Relaxed structures from a DFT study of Ir(CH3NC(CH3)NCH2) adsorbed on Al/Ir-terminated IrAl(110)

They can include metastable forms and reference structures, such as a clean host or a free molecule. Learned potentials proposed many of the starting structures, and made any amorphous part.

A slab (Al32C4H8Ir33N2), relaxed in rev-vdW-DF2 with the first 32 atoms held:
79
Lattice="10.4141 0 0 -3.4714 9.8185 0 0 0 25" pbc="T T F"
Ir 0.868 1.227 6
Al 3.471 1.227 6
Ir 6.075 1.227 6
Al 8.678 1.227 6
Al 0 3.682 6
Ir 2.603 3.682 6
Al 5.207 3.682 6
Ir 7.81 3.682 6
Ir -0.868 6.136 6
Al 1.736 6.136 6
Ir 4.339 6.136 6
Al 6.943 6.136 6
Al -1.736 8.591 6
Ir 0.868 8.591 6
Al 3.471 8.591 6
Ir 6.075 8.591 6
Al 0 0 8.126
Ir 2.603 0 8.126
Al 5.207 0 8.126
Ir 7.81 0 8.126
Ir -0.868 2.455 8.126
Al 1.736 2.455 8.126
Ir 4.339 2.455 8.126
Al 6.943 2.455 8.126
Al -1.736 4.909 8.126
Ir 0.868 4.909 8.126
Al 3.471 4.909 8.126
Ir 6.075 4.909 8.126
Ir -2.603 7.364 8.126
Al 0 7.364 8.126
Ir 2.603 7.364 8.126
Al 5.207 7.364 8.126
Ir 0.858 1.22 10.195
Al 3.469 1.234 10.237
Ir 6.071 1.228 10.195
Al 8.674 1.232 10.249
Ir 2.582 3.671 10.197
Ir 7.791 3.705 10.212
Ir 4.351 6.132 10.21
Ir 0.883 8.581 10.217
Ir 6.097 8.588 10.218
Al -0.017 3.656 10.257
Al 5.189 3.672 10.286
Ir -0.86 6.124 10.271
Al 1.747 6.131 10.257
Al 6.951 6.141 10.274
Al -1.745 8.597 10.299
Al 3.48 8.595 10.27
Ir 7.801 0.038 12.273
Ir 2.61 0.103 12.273
Ir 4.32 2.416 12.277
Ir 9.504 2.441 12.268
Ir 0.987 4.827 12.306
Ir 6.066 4.994 12.35
Ir 2.623 7.277 12.348
Ir 7.681 7.369 12.347
Al -0.136 7.552 12.372
Al 0.008 0.018 12.543
Al 5.23 0.007 12.498
Al 6.917 2.493 12.464
Al 3.551 4.846 12.542
Al 5.132 7.427 12.473
Al 1.71 2.448 12.555
Al -1.612 4.888 12.604
N 8.128 5.901 14.184
Ir 0.935 6.443 14.152
C 6.826 5.192 14.331
H 7.004 4.246 14.871
H 6.099 5.78 14.904
C -1.821 6.634 15.259
N -0.526 6.867 15.415
H 6.746 7.627 15.715
C 7.592 7.167 16.247
H -0.504 8.831 16.245
H 1.045 7.957 16.257
C -0.043 7.842 16.4
H 7.192 6.353 16.873
H -2.387 7.922 16.907
H -0.209 7.495 17.431

A slab (Al32C4H8Ir33N2), relaxed in rev-vdW-DF2 with the first 32 atoms held:
79
Lattice="10.4141 0 0 -3.4714 9.8185 0 0 0 25" pbc="T T F"
Ir 0.868 1.227 6
Al 3.471 1.227 6
Ir 6.075 1.227 6
Al 8.678 1.227 6
Al 0 3.682 6
Ir 2.603 3.682 6
Al 5.207 3.682 6
Ir 7.81 3.682 6
Ir -0.868 6.136 6
Al 1.736 6.136 6
Ir 4.339 6.136 6
Al 6.943 6.136 6
Al -1.736 8.591 6
Ir 0.868 8.591 6
Al 3.471 8.591 6
Ir 6.075 8.591 6
Al 0 0 8.126
Ir 2.603 0 8.126
Al 5.207 0 8.126
Ir 7.81 0 8.126
Ir -0.868 2.455 8.126
Al 1.736 2.455 8.126
Ir 4.339 2.455 8.126
Al 6.943 2.455 8.126
Al -1.736 4.909 8.126
Ir 0.868 4.909 8.126
Al 3.471 4.909 8.126
Ir 6.075 4.909 8.126
Ir -2.603 7.364 8.126
Al 0 7.364 8.126
Ir 2.603 7.364 8.126
Al 5.207 7.364 8.126
Ir 0.857 1.249 10.214
Ir 6.069 1.223 10.208
Ir 7.856 3.641 10.238
Ir 2.621 3.693 10.194
Ir -0.869 6.148 10.19
Ir 4.357 6.121 10.208
Al 1.755 6.175 10.229
Ir 0.82 8.627 10.233
Al 3.448 8.572 10.242
Ir 6.061 8.568 10.176
Al 3.455 1.234 10.298
Al 8.671 1.207 10.293
Al 0.019 3.691 10.287
Al 5.232 3.69 10.303
Al 6.932 6.094 10.297
Al -1.748 8.603 10.264
Ir 0.945 5.025 12.223
Ir -0.81 2.433 12.322
Ir 4.322 2.455 12.292
Ir 2.606 7.371 12.279
Ir 7.787 7.379 12.254
Ir 4.295 9.706 12.263
Al 6.85 9.754 12.33
Ir 2.5 0.002 12.359
Ir 6.129 4.844 12.37
Al -1.61 5.08 12.431
Al 6.878 2.283 12.487
Al 1.797 2.599 12.462
Al 3.541 4.939 12.535
Al 5.201 7.273 12.54
Al 0.012 7.435 12.543
Al 1.667 9.792 12.534
N 0.613 2.003 13.983
C 1.317 0.668 14.128
Ir 8.006 3.639 14.079
H -2.875 9.758 14.563
H 2.139 0.73 14.852
C 0.345 2.695 15.159
N -0.802 3.312 15.337
H 2.41 2.483 15.748
C 1.451 2.797 16.178
H 1.562 3.838 16.512
C -0.959 4.14 16.54
H -0.274 5.003 16.522
H 8.426 4.526 16.567
H 1.248 2.181 17.069
H -0.788 3.559 17.459

A slab (Al32C4H8Ir33N2), relaxed in rev-vdW-DF2 with the first 32 atoms held:
79
Lattice="10.4141 0 0 -3.4714 9.8185 0 0 0 25" pbc="T T F"
Ir 0.868 1.227 6
Al 3.471 1.227 6
Ir 6.075 1.227 6
Al 8.678 1.227 6
Al 0 3.682 6
Ir 2.603 3.682 6
Al 5.207 3.682 6
Ir 7.81 3.682 6
Ir -0.868 6.136 6
Al 1.736 6.136 6
Ir 4.339 6.136 6
Al 6.943 6.136 6
Al -1.736 8.591 6
Ir 0.868 8.591 6
Al 3.471 8.591 6
Ir 6.075 8.591 6
Al 0 0 8.126
Ir 2.603 0 8.126
Al 5.207 0 8.126
Ir 7.81 0 8.126
Ir -0.868 2.455 8.126
Al 1.736 2.455 8.126
Ir 4.339 2.455 8.126
Al 6.943 2.455 8.126
Al -1.736 4.909 8.126
Ir 0.868 4.909 8.126
Al 3.471 4.909 8.126
Ir 6.075 4.909 8.126
Ir -2.603 7.364 8.126
Al 0 7.364 8.126
Ir 2.603 7.364 8.126
Al 5.207 7.364 8.126
Ir 0.879 1.213 10.201
Ir 6.073 1.242 10.204
Ir 2.61 3.674 10.215
Ir 7.803 3.684 10.237
Al 1.737 6.146 10.242
Ir 4.365 6.109 10.206
Ir -0.891 6.158 10.215
Ir 0.855 8.615 10.202
Al 3.446 8.59 10.245
Ir 6.076 8.551 10.168
Al 3.485 1.244 10.306
Al 8.678 1.249 10.293
Al 0.011 3.675 10.311
Al 5.221 3.689 10.283
Al 6.957 6.122 10.297
Al -1.71 8.598 10.295
Ir 2.638 0.011 12.329
Ir 4.413 2.527 12.303
Ir 0.924 4.984 12.278
Ir 2.586 7.353 12.263
Al 6.751 9.639 12.266
Ir 4.259 9.794 12.253
Ir -0.785 2.411 12.357
Al -1.62 4.827 12.445
Ir -2.533 7.299 12.363
Al 5.099 7.368 12.404
Al 5.177 -0.001 12.507
Al 7.003 2.476 12.519
Al 3.533 4.948 12.531
Ir 6.196 5.027 12.466
Al 0.031 7.406 12.506
Al 1.864 2.652 12.615
Ir 0.858 0.832 13.999
N 7.151 7.243 14.333
C 6.475 5.92 14.432
H 7.116 5.221 14.996
H 5.519 6.008 14.971
C 7.322 7.993 15.428
N -2.555 9.248 15.436
H 2.044 0.84 16.493
H 5.818 7.111 16.68
C 6.882 7.385 16.74
C -2.031 9.768 16.712
H 7.438 6.459 16.95
H -1.373 9.035 17.205
H 0.642 0.248 17.411
H 7.005 8.066 17.584

A slab (Al32C4H8Ir33N2), relaxed in rev-vdW-DF2 with the first 32 atoms held:
79
Lattice="10.4141 0 0 -3.4714 9.8185 0 0 0 25" pbc="T T F"
Ir 0.868 1.227 6
Al 3.471 1.227 6
Ir 6.075 1.227 6
Al 8.678 1.227 6
Al 0 3.682 6
Ir 2.603 3.682 6
Al 5.207 3.682 6
Ir 7.81 3.682 6
Ir -0.868 6.136 6
Al 1.736 6.136 6
Ir 4.339 6.136 6
Al 6.943 6.136 6
Al -1.736 8.591 6
Ir 0.868 8.591 6
Al 3.471 8.591 6
Ir 6.075 8.591 6
Al 0 0 8.126
Ir 2.603 0 8.126
Al 5.207 0 8.126
Ir 7.81 0 8.126
Ir -0.868 2.455 8.126
Al 1.736 2.455 8.126
Ir 4.339 2.455 8.126
Al 6.943 2.455 8.126
Al -1.736 4.909 8.126
Ir 0.868 4.909 8.126
Al 3.471 4.909 8.126
Ir 6.075 4.909 8.126
Ir -2.603 7.364 8.126
Al 0 7.364 8.126
Ir 2.603 7.364 8.126
Al 5.207 7.364 8.126
Ir 0.894 1.199 10.207
Ir 6.051 1.249 10.215
Al 8.68 1.236 10.242
Ir 2.606 3.641 10.169
Al -0.025 3.68 10.245
Ir 7.798 3.706 10.201
Ir 4.35 6.122 10.201
Ir -0.87 6.151 10.203
Ir 0.86 8.593 10.236
Ir 6.081 8.583 10.215
Al 3.485 1.213 10.298
Al 5.233 3.689 10.296
Al 1.736 6.158 10.293
Al 6.956 6.153 10.305
Al -1.721 8.598 10.283
Al 3.482 8.584 10.311
Ir 7.866 0.075 12.278
Ir 9.527 2.444 12.262
Al 3.276 4.73 12.269
Ir 0.787 4.886 12.253
Ir 6.111 4.919 12.328
Ir -2.53 7.437 12.302
Ir 4.405 2.393 12.368
Al 1.627 2.459 12.405
Ir 2.685 7.32 12.356
Al 1.852 9.736 12.442
Al 0.062 0.039 12.533
Ir 2.724 0.119 12.468
Al 6.973 2.496 12.504
Al 8.648 4.909 12.506
Al 0.06 7.386 12.517
Al 5.334 7.562 12.616
Ir 4.336 5.737 13.999
C 3.033 0.989 14.439
N 3.715 2.314 14.351
H 3.676 0.278 14.983
H 2.079 1.081 14.981
C 3.905 3.066 15.441
N 4.409 4.336 15.435
H 5.324 5.868 16.532
H 3.083 1.512 16.717
C 4.893 4.875 16.716
C 3.57 2.485 16.795
H 5.689 4.242 17.141
H 4.487 2.357 17.39
H 2.909 3.162 17.355
H 4.091 4.986 17.464
